Relaxed structures: I4/mcm SrS2(112) on P4mm BaTiO3(100)

2 cells of SrS2(112) on 6 of BaTiO3(100), with [11-1] along [011]; the film is strained by −0.8% and −2.3% in the plane and +1.2% along its normal. The learned potential PET-MAD placed the film on the substrate, for up to three pairs of terminations. DFT then relaxed up to 6 Å on each side of the interface, with the rest of the substrate held and the rest of the film rigid, and the same atoms of each slab alone.

The interface (30 Ba, 90 O, 56 S, 28 Sr and 30 Ti atoms), relaxed in r2SCAN+rVV10:
234
Lattice="3.9762 4.0379 0 -11.9285 12.1137 0 0 0 51.84" pbc="T T F"
O -1.995 6.006 6.645
O 1.981 6.006 6.645
O -5.971 10.044 6.645
O -1.995 10.044 6.645
O -9.947 14.082 6.645
O -5.971 14.082 6.645
Ba 0.01 0.02 6.69
Ba -3.966 4.058 6.69
Ba 0.01 4.058 6.69
Ba -7.943 8.096 6.69
Ba -3.966 8.096 6.69
Ba -7.943 12.134 6.69
Ti -1.972 2.074 8.537
Ti 2.004 2.074 8.537
O -1.99 3.969 8.547
O 1.986 3.969 8.547
Ti -5.949 6.112 8.537
Ti -1.972 6.112 8.537
O -5.966 8.007 8.547
O -1.99 8.007 8.547
Ti -9.925 10.15 8.537
Ti -5.949 10.15 8.537
O -9.943 12.045 8.547
O -5.966 12.045 8.547
O -0.008 1.98 8.555
O -3.985 6.018 8.555
O -0.008 6.018 8.555
O -7.961 10.056 8.555
O -3.985 10.056 8.555
O -7.961 14.093 8.555
Ba 0.004 0.014 10.595
Ba -3.973 4.052 10.595
Ba 0.004 4.052 10.595
O -1.99 6.01 10.585
O 1.986 6.01 10.585
Ba -7.949 8.089 10.595
Ba -3.973 8.089 10.595
O -5.966 10.048 10.585
O -1.99 10.048 10.585
Ba -7.949 12.127 10.595
O -9.943 14.086 10.585
O -5.966 14.086 10.585
O 0 1.974 12.555
Ti -1.988 2.087 12.555
Ti 1.988 2.087 12.555
O -1.988 3.953 12.555
O 1.988 3.953 12.555
O -3.976 6.012 12.555
O 0 6.012 12.555
Ti -5.964 6.125 12.555
Ti -1.988 6.125 12.555
O -5.964 7.991 12.555
O -1.988 7.991 12.555
O -7.952 10.05 12.555
O -3.976 10.05 12.555
Ti -9.94 10.163 12.555
Ti -5.964 10.163 12.555
O -9.94 12.029 12.555
O -5.964 12.029 12.555
O -7.952 14.088 12.555
Ba 0 0.013 14.543
Ba -3.976 4.051 14.543
Ba 0 4.051 14.543
O -1.988 6.012 14.543
O 1.988 6.012 14.543
Ba -7.952 8.088 14.543
Ba -3.976 8.088 14.543
O -5.964 10.05 14.543
O -1.988 10.05 14.543
Ba -7.952 12.126 14.543
O -9.94 14.088 14.543
O -5.964 14.088 14.543
O 0 1.974 16.531
Ti -1.988 2.087 16.531
Ti 1.988 2.087 16.531
O -1.988 3.953 16.531
O 1.988 3.953 16.531
O -3.976 6.012 16.531
O 0 6.012 16.531
Ti -5.964 6.125 16.531
Ti -1.988 6.125 16.531
O -5.964 7.991 16.531
O -1.988 7.991 16.531
O -7.952 10.05 16.531
O -3.976 10.05 16.531
Ti -9.94 10.163 16.531
Ti -5.964 10.163 16.531
O -9.94 12.029 16.531
O -5.964 12.029 16.531
O -7.952 14.088 16.531
Ba 0 0.013 18.52
Ba -3.976 4.051 18.52
Ba 0 4.051 18.52
O -1.988 6.012 18.52
O 1.988 6.012 18.52
Ba -7.952 8.088 18.52
Ba -3.976 8.088 18.52
O -5.964 10.05 18.52
O -1.988 10.05 18.52
Ba -7.952 12.126 18.52
O -9.94 14.088 18.52
O -5.964 14.088 18.52
O 0.057 1.977 20.498
Ti -2.053 2.084 20.497
Ti 1.948 2.109 20.482
O -1.985 3.939 20.479
O 2.017 3.953 20.52
O -3.965 5.991 20.49
O 0.038 5.992 20.535
Ti -2.064 6.11 20.514
O -5.96 7.96 20.497
O -1.991 7.968 20.535
O -3.94 10.025 20.521
O -7.906 10.055 20.484
Ti -2.051 10.149 20.455
Ti -9.975 10.196 20.519
Ti -6.014 10.187 20.498
O -9.902 12.044 20.499
O -5.933 12.022 20.525
O -7.904 14.103 20.543
Ba 0.072 0.071 22.53
O -1.92 2.013 22.489
Ba -0.079 3.994 22.511
O -2.041 5.925 22.478
O -5.923 6.02 22.504
Ba -4.075 8.009 22.524
Ba -7.929 8.136 22.488
Ba -0.019 8.056 22.525
O -5.974 10.025 22.495
O -9.84 10.091 22.485
O -9.954 14.081 22.528
Ba -7.956 12.151 22.552
O 2.076 4.058 24.229
O -0.033 5.975 24.308
Ti -2.167 9.941 24.347
O -3.999 10.028 24.284
Ti 2.095 2.255 24.411
Ti 1.725 5.995 24.415
O -2.042 7.95 24.353
Ti -5.933 10.339 24.427
O -5.864 12.093 24.401
O -7.851 14.136 24.408
Ti -2.095 6.129 24.466
Ti -9.998 10.203 24.486
O -3.891 5.84 24.629
O -7.735 9.949 24.618
O -9.787 11.989 24.604
O -1.869 3.734 24.677
O -5.86 7.609 24.898
O 0.428 1.961 25.045
Sr -7.585 8.337 26.478
Sr -0.773 3.497 26.919
S 1.607 5.08 26.93
S -1.678 6.206 26.889
S -5.97 13.873 26.94
S -5.268 10.128 27.03
Sr -10.515 12.6 27.03
S 2.647 3.243 27.06
Sr -4.469 6.644 27.054
S -3.313 9.325 27.079
S -0.433 7.64 27.706
S -7.488 12.741 27.773
S -0.319 1.623 29.283
S -6.412 7.501 29.256
Sr -5.493 11.666 29.847
Sr 0.734 5.821 29.925
Sr -8.332 14.691 29.945
S -1.979 4.476 29.968
S -3.523 5.906 29.957
Sr -2.302 8.681 29.98
S -9.638 11.855 30.004
S -8.191 10.336 30.093
S -5.331 8.707 30.613
S 0.736 2.759 30.698
S -1.161 6.87 32.126
S -7.125 12.926 32.126
S 3.09 3.635 32.842
Sr -1.114 3.894 32.841
S 1.633 5.158 32.836
Sr -4.103 6.912 32.837
S -2.874 9.691 32.842
Sr -7.078 9.951 32.841
S -4.331 11.215 32.836
Sr -10.067 12.969 32.837
S -0.079 7.975 33.549
S -6.043 14.031 33.549
S 0.076 2.068 35.02
S -5.889 8.125 35.02
S -1.638 4.89 35.736
Sr 1.11 6.149 35.731
S -3.094 6.414 35.73
Sr -1.865 9.188 35.735
S -7.602 10.947 35.736
Sr -4.854 12.206 35.731
S -9.059 12.471 35.73
Sr -7.829 15.245 35.735
S 1.157 3.174 36.443
S -4.807 9.23 36.443
S -0.676 7.362 37.914
S -6.64 13.419 37.914
S 3.575 4.127 38.63
Sr -0.629 4.387 38.629
S 2.118 5.651 38.623
Sr -3.618 7.404 38.625
S -2.39 10.184 38.63
Sr -6.593 10.444 38.629
S -3.846 11.707 38.623
Sr -9.582 13.461 38.625
S -3.57 4.429 39.337
S -9.535 10.486 39.337
S 0.54 2.558 40.782
S -5.424 8.614 40.782
Sr -2.374 2.619 41.531
S -1.139 5.415 41.513
Sr -5.366 5.655 41.525
S -2.608 6.913 41.51
Sr -8.338 8.676 41.531
S -7.103 11.471 41.513
Sr -11.33 11.712 41.525
S -8.572 12.97 41.51
S 1.623 3.65 42.223
S -4.341 9.707 42.223
S -0.136 7.946 43.761
S -6.101 14.003 43.761
Sr -0.224 4.878 44.32
Sr -3.165 7.834 44.319
Sr -6.188 10.935 44.32
Sr -9.129 13.891 44.319
S 0.043 0.574 44.406
S -1.415 2.095 44.413
S -5.921 6.631 44.406
S -7.38 8.152 44.413
S -3.029 5.009 45.196
S -8.994 11.065 45.196

The strained slab of I4/mcm SrS2(112) alone (56 S and 28 Sr atoms), relaxed in r2SCAN+rVV10:
84
Lattice="3.9762 4.0379 0 -11.9285 12.1137 0 0 0 32" pbc="T T F"
S -1.702 6.28 6.559
S -7.667 12.337 6.559
S 2.656 3.142 7.332
S 1.199 4.672 7.335
S -3.308 9.199 7.332
S -4.765 10.729 7.335
Sr -1.547 3.462 7.413
Sr -4.502 6.426 7.412
Sr -7.511 9.519 7.413
Sr -10.467 12.483 7.412
S -0.594 7.402 7.972
S -6.558 13.459 7.972
S -0.375 1.597 9.501
S -6.339 7.654 9.501
S -2.111 4.39 10.226
Sr 0.648 5.645 10.193
S -3.58 5.891 10.221
Sr -2.345 8.683 10.19
S -8.075 10.447 10.226
Sr -5.316 11.702 10.193
S -9.544 11.948 10.221
Sr -8.309 14.74 10.19
S 0.706 2.685 10.945
S -5.258 8.741 10.945
S -1.149 6.872 12.391
S -7.113 12.929 12.391
S 3.102 3.637 13.106
Sr -1.102 3.897 13.106
S 1.645 5.161 13.1
Sr -4.091 6.915 13.102
S -2.863 9.694 13.106
Sr -7.066 9.954 13.106
S -4.319 11.218 13.1
Sr -10.055 12.972 13.102
S -0.067 7.978 13.813
S -6.032 14.034 13.813
S 0.087 2.071 15.285
S -5.877 8.128 15.285
S -1.626 4.893 16
Sr 1.122 6.152 15.996
S -3.082 6.417 15.994
Sr -1.853 9.191 16
S -7.59 10.95 16
Sr -4.842 12.208 15.996
S -9.047 12.474 15.994
Sr -7.817 15.248 16
S 1.169 3.176 16.707
S -4.795 9.233 16.707
S -0.664 7.365 18.179
S -6.628 13.421 18.179
S 3.586 4.13 18.894
Sr -0.617 4.39 18.894
S 2.13 5.653 18.888
Sr -3.606 7.407 18.89
S -2.378 10.187 18.894
Sr -6.581 10.447 18.894
S -3.834 11.71 18.888
Sr -9.57 13.464 18.89
S -3.559 4.432 19.601
S -9.523 10.489 19.601
S 0.552 2.56 21.047
S -5.412 8.617 21.047
Sr -2.362 2.622 21.796
S -1.127 5.417 21.778
Sr -5.354 5.658 21.79
S -2.596 6.916 21.775
Sr -8.326 8.679 21.796
S -7.091 11.474 21.778
Sr -11.318 11.715 21.79
S -8.56 12.973 21.775
S 1.635 3.653 22.488
S -4.329 9.71 22.488
S -0.124 7.949 24.026
S -6.089 14.006 24.026
Sr -0.212 4.881 24.584
Sr -3.153 7.837 24.584
Sr -6.176 10.938 24.584
Sr -9.117 13.893 24.584
S 0.055 0.577 24.671
S -1.403 2.098 24.678
S -5.909 6.633 24.671
S -7.368 8.155 24.678
S -3.018 5.011 25.461
S -8.982 11.068 25.461

The interface (30 Ba, 90 O, 56 S, 28 Sr and 30 Ti atoms), relaxed in r2SCAN+rVV10:
234
Lattice="3.9762 4.0379 0 -11.9285 12.1137 0 0 0 53.76" pbc="T T F"
O 0.096 1.929 7.283
O -1.941 3.887 7.304
O 2.035 3.887 7.304
O -3.88 5.967 7.283
O 0.096 5.967 7.283
O -5.917 7.925 7.304
O -1.941 7.925 7.304
O -7.856 10.005 7.283
O -3.88 10.005 7.283
O -9.893 11.963 7.304
O -5.917 11.963 7.304
O -7.856 14.043 7.283
Ti -2.064 2.096 7.415
Ti 1.912 2.096 7.415
Ti -6.04 6.134 7.415
Ti -2.064 6.134 7.415
Ti -10.016 10.172 7.415
Ti -6.04 10.172 7.415
Ba -0.019 4.047 9.215
Ba 3.957 4.047 9.215
Ba -3.995 8.085 9.215
Ba -0.019 8.085 9.215
Ba -7.971 12.122 9.215
Ba -3.995 12.122 9.215
O -1.965 6.004 9.295
O 2.011 6.004 9.295
O -5.942 10.042 9.295
O -1.965 10.042 9.295
O -9.918 14.08 9.295
O -5.942 14.08 9.295
O 0.048 1.962 11.283
Ti -2.057 2.101 11.3
Ti 1.919 2.101 11.3
O -1.969 3.935 11.285
O 2.007 3.935 11.285
O -3.928 6 11.283
O 0.048 6 11.283
Ti -6.033 6.139 11.3
Ti -2.057 6.139 11.3
O -5.945 7.973 11.285
O -1.969 7.973 11.285
O -7.904 10.038 11.283
O -3.928 10.038 11.283
Ti -10.009 10.177 11.3
Ti -6.033 10.177 11.3
O -9.921 12.011 11.285
O -5.945 12.011 11.285
O -7.904 14.076 11.283
Ba 0 0.013 13.268
Ba -3.976 4.051 13.268
Ba 0 4.051 13.268
O -1.988 6.012 13.268
O 1.988 6.012 13.268
Ba -7.952 8.088 13.268
Ba -3.976 8.088 13.268
O -5.964 10.05 13.268
O -1.988 10.05 13.268
Ba -7.952 12.126 13.268
O -9.94 14.088 13.268
O -5.964 14.088 13.268
O 0 1.974 15.256
Ti -1.988 2.087 15.256
Ti 1.988 2.087 15.256
O -1.988 3.953 15.256
O 1.988 3.953 15.256
O -3.976 6.012 15.256
O 0 6.012 15.256
Ti -5.964 6.125 15.256
Ti -1.988 6.125 15.256
O -5.964 7.991 15.256
O -1.988 7.991 15.256
O -7.952 10.05 15.256
O -3.976 10.05 15.256
Ti -9.94 10.163 15.256
Ti -5.964 10.163 15.256
O -9.94 12.029 15.256
O -5.964 12.029 15.256
O -7.952 14.088 15.256
Ba 0 0.013 17.244
Ba -3.976 4.051 17.244
Ba 0 4.051 17.244
O -1.988 6.012 17.244
O 1.988 6.012 17.244
Ba -7.952 8.088 17.244
Ba -3.976 8.088 17.244
O -5.964 10.05 17.244
O -1.988 10.05 17.244
Ba -7.952 12.126 17.244
O -9.94 14.088 17.244
O -5.964 14.088 17.244
O 0 1.974 19.233
Ti -1.988 2.087 19.233
Ti 1.988 2.087 19.233
O -1.988 3.953 19.233
O 1.988 3.953 19.233
O -3.976 6.012 19.233
O 0 6.012 19.233
Ti -5.964 6.125 19.233
Ti -1.988 6.125 19.233
O -5.964 7.991 19.233
O -1.988 7.991 19.233
O -7.952 10.05 19.233
O -3.976 10.05 19.233
Ti -9.94 10.163 19.233
Ti -5.964 10.163 19.233
O -9.94 12.029 19.233
O -5.964 12.029 19.233
O -7.952 14.088 19.233
Ba 0.008 0.029 21.21
Ba -0.007 4.045 21.193
Ba -3.967 4.056 21.204
O -1.999 6.011 21.204
O 2.008 6.009 21.203
Ba -7.934 8.1 21.212
Ba -3.961 8.069 21.196
O -1.997 10.07 21.201
Ba -7.972 12.141 21.189
O -9.942 14.094 21.231
O -5.934 14.089 21.184
O -5.962 10.06 21.258
O 2.007 3.963 23.22
O -0.008 6.013 23.174
O -1.984 8.014 23.185
O -4.003 10.063 23.233
Ti -5.941 10.2 23.169
O -5.949 12.05 23.192
O -7.939 14.092 23.167
O 0.044 1.995 23.305
Ti -2.025 2.065 23.263
Ti 2.031 2.098 23.258
O -1.989 3.969 23.26
O -3.97 6.035 23.254
Ti -5.96 6.098 23.274
Ti -1.968 6.145 23.264
O -5.955 8.04 23.304
Ti -9.969 10.149 23.26
O -7.895 10.077 23.284
O -9.924 12.063 23.261
Ba -0.029 4.003 25.05
O 1.887 5.941 25.101
Ba -4.031 8.106 25.065
O -2.038 9.947 25.096
Ba -7.963 12.073 25.084
O -6.021 14.029 25.073
Ba 0.06 0.089 25.181
Ba -3.932 4.101 25.192
O -1.915 6.094 25.184
Ba -7.89 8.163 25.19
O -9.743 14.168 25.27
O -5.876 10.319 25.501
S 0.095 2.139 27.763
S -5.821 8.028 27.777
Sr -5.974 10.854 27.985
S -10.155 11.326 28.146
Sr -9.016 14.077 28.124
S -8.733 9.764 28.168
S -2.697 3.76 28.33
S -4.18 5.259 28.341
Sr -0.009 5.037 28.488
Sr -2.946 7.979 28.507
S 2.924 4.954 29.015
S -3.051 10.922 29.047
S -7.157 12.814 30.29
S -1.133 6.831 30.54
S 2.021 2.465 31.128
Sr -8.216 8.778 31.085
Sr -11.126 11.766 31.092
Sr -2.164 2.722 31.21
S 0.562 3.978 31.22
Sr -5.201 5.775 31.218
S -3.966 8.529 31.237
S -5.446 10.019 31.153
S -8.205 11.773 31.806
S -2.248 5.698 31.913
S -0.404 1.502 33.34
S -6.368 7.559 33.34
S 0.778 7.252 34.049
S -5.186 13.308 34.049
Sr -0.451 4.477 34.055
S -4.654 4.737 34.055
Sr -3.426 7.517 34.051
Sr -6.415 10.534 34.055
S -10.619 10.794 34.055
Sr -9.391 13.574 34.051
S 2.491 4.435 34.762
S -3.474 10.492 34.762
S -1.64 6.304 36.234
S -7.604 12.36 36.234
S 1.53 1.958 36.943
S 0.073 3.482 36.949
Sr 1.301 6.261 36.945
S -4.435 8.015 36.943
Sr -1.688 9.279 36.949
S -5.891 9.539 36.949
Sr -4.663 12.318 36.945
Sr -7.652 15.335 36.949
S -2.722 5.198 37.656
S -8.686 11.255 37.656
S -0.889 1.01 39.128
S -6.853 7.067 39.128
Sr -0.936 3.985 39.843
S 0.293 6.759 39.837
Sr -3.911 7.024 39.839
S -1.163 8.283 39.843
Sr -6.9 10.042 39.843
S -5.671 12.816 39.837
Sr -9.875 13.081 39.839
S -7.127 14.34 39.843
S 2.006 3.943 40.55
S -3.958 10 40.55
S -2.105 5.814 41.995
S -8.069 11.871 41.995
S 1.043 1.458 42.724
S -0.426 2.957 42.727
Sr 0.809 5.752 42.744
S -4.921 7.515 42.724
Sr -2.163 8.773 42.739
S -6.39 9.014 42.727
Sr -5.155 11.809 42.744
Sr -8.127 14.83 42.739
S -3.188 4.722 43.437
S -9.152 10.779 43.437
S 2.548 4.464 44.975
S -3.416 10.521 44.975
Sr -1.341 3.494 45.533
Sr -4.364 6.595 45.533
Sr -7.305 9.551 45.533
Sr -10.329 12.652 45.533
S -0.149 6.276 45.627
S -1.608 7.798 45.62
S -6.114 12.333 45.627
S -7.572 13.855 45.62
S 1.465 3.363 46.41
S -4.499 9.42 46.41
